Relaxed crystal structures

Cr7N (P4/mmm), relaxed in r2SCAN:
{"group": "P4/mmm", "cell": {"a": 2.934, "c": 12.529}, "sites": [["Cr", "1a", 0, 0, 0], ["Cr", "2g", 0, 0, 0.2682], ["Cr", "2h", 0.5, 0.5, 0.1555], ["Cr", "2h", 0.5, 0.5, 0.3889], ["N", "1c", 0.5, 0.5, 0]]}

Cr7N (I4/mmm), relaxed in r2SCAN:
{"group": "I4/mmm", "cell": {"a": 2.948, "c": 22.228}, "sites": [["Cr", "2a", 0, 0, 0], ["N", "2b", 0, 0, 0.5], ["Cr", "4e", 0, 0, 0.4127], ["Cr", "4e", 0, 0, 0.149], ["Cr", "4e", 0, 0, 0.2828]]}

Cr7N (P4/nmm), relaxed in r2SCAN:
{"group": "P4/nmm", "origin": 2, "cell": {"a": 2.955, "c": 109.663}, "sites": [["Cr", "2c", 0.25, 0.25, 0.0094], ["N", "2c", 0.75, 0.75, 0.0094], ["Cr", "2c", 0.75, 0.75, 0.0282], ["N", "2c", 0.25, 0.25, 0.0283], ["Cr", "2c", 0.25, 0.25, 0.047], ["N", "2c", 0.75, 0.75, 0.0471], ["Cr", "2c", 0.75, 0.75, 0.0657], ["N", "2c", 0.25, 0.25, 0.0661], ["Cr", "2c", 0.25, 0.25, 0.0848], ["N", "2c", 0.75, 0.75, 0.0846], ["Cr", "2c", 0.75, 0.75, 0.1022], ["Cr", "2c", 0.25, 0.25, 0.1147], ["Cr", "2c", 0.75, 0.75, 0.1285], ["Cr", "2c", 0.25, 0.25, 0.1419], ["Cr", "2c", 0.75, 0.75, 0.1554], ["Cr", "2c", 0.25, 0.25, 0.1689], ["Cr", "2c", 0.75, 0.75, 0.1825], ["Cr", "2c", 0.25, 0.25, 0.196], ["Cr", "2c", 0.75, 0.75, 0.2095], ["Cr", "2c", 0.25, 0.25, 0.223], ["Cr", "2c", 0.75, 0.75, 0.2365], ["Cr", "2c", 0.25, 0.25, 0.25], ["Cr", "2c", 0.75, 0.75, 0.2635], ["Cr", "2c", 0.25, 0.25, 0.277], ["Cr", "2c", 0.75, 0.75, 0.2906], ["Cr", "2c", 0.25, 0.25, 0.3041], ["Cr", "2c", 0.75, 0.75, 0.3176], ["Cr", "2c", 0.25, 0.25, 0.3311], ["Cr", "2c", 0.75, 0.75, 0.3446], ["Cr", "2c", 0.25, 0.25, 0.3581], ["Cr", "2c", 0.75, 0.75, 0.3716], ["Cr", "2c", 0.25, 0.25, 0.3852], ["Cr", "2c", 0.75, 0.75, 0.3987], ["Cr", "2c", 0.25, 0.25, 0.4122], ["Cr", "2c", 0.75, 0.75, 0.4257], ["Cr", "2c", 0.25, 0.25, 0.4392], ["Cr", "2c", 0.75, 0.75, 0.4527], ["Cr", "2c", 0.25, 0.25, 0.4662], ["Cr", "2c", 0.75, 0.75, 0.4797], ["Cr", "2c", 0.25, 0.25, 0.4932]]}

Cr7N (C2/m), relaxed in r2SCAN:
{"group": "C2/m", "cell": {"a": 8.951, "b": 4.079, "c": 5.442, "beta": 90.67}, "sites": [["N", "2a", 0, 0, 0], ["Cr", "2b", 0, 0.5, 0], ["Cr", "4i", 0.2029, 0, 0.8507], ["Cr", "4i", 0.0853, 0, 0.3279], ["Cr", "4i", 0.3588, 0, 0.4358]]}

Cr7N (P-1), relaxed in r2SCAN:
{"group": "P-1", "cell": {"a": 4.447, "b": 4.887, "c": 4.913, "alpha": 96.7, "beta": 109.53, "gamma": 93.52}, "sites": [["Cr", "1a", 0, 0, 0], ["Cr", "2i", 0.0909, 0.5873, 0.2537], ["Cr", "2i", 0.2857, 0.1557, 0.5684], ["Cr", "2i", 0.4332, 0.7149, 0.846], ["N", "1h", 0.5, 0.5, 0.5]]}

Cr7N (P-1), no spin, relaxed in r2SCAN:
{"group": "P-1", "cell": {"a": 4.192, "b": 4.714, "c": 4.724, "alpha": 96.3, "beta": 111.31, "gamma": 92.36}, "sites": [["Cr", "1a", 0, 0, 0], ["Cr", "2i", 0.0774, 0.5901, 0.2461], ["Cr", "2i", 0.2916, 0.1528, 0.5775], ["Cr", "2i", 0.4211, 0.7215, 0.8407], ["N", "1h", 0.5, 0.5, 0.5]]}

Cr7N (C2/m), relaxed in r2SCAN:
{"group": "C2/m", "cell": {"a": 4.376, "b": 2.967, "c": 15.026, "beta": 95.09}, "sites": [["N", "2a", 0, 0, 0], ["Cr", "4i", 0.3685, 0, 0.0818], ["Cr", "4i", 0.917, 0, 0.2223], ["Cr", "4i", 0.4582, 0, 0.361], ["Cr", "2c", 0, 0, 0.5]]}

Cr7N (P4/nmm), relaxed in r2SCAN:
{"group": "P4/nmm", "origin": 2, "cell": {"a": 2.952, "c": 21.932}, "sites": [["Cr", "2c", 0.25, 0.25, 0.0339], ["Cr", "2c", 0.25, 0.25, 0.1691], ["Cr", "2c", 0.25, 0.25, 0.3051], ["Cr", "2c", 0.25, 0.25, 0.4508], ["Cr", "2c", 0.25, 0.25, 0.632], ["Cr", "2c", 0.25, 0.25, 0.7638], ["Cr", "2c", 0.25, 0.25, 0.8986], ["N", "2c", 0.25, 0.25, 0.5438]]}
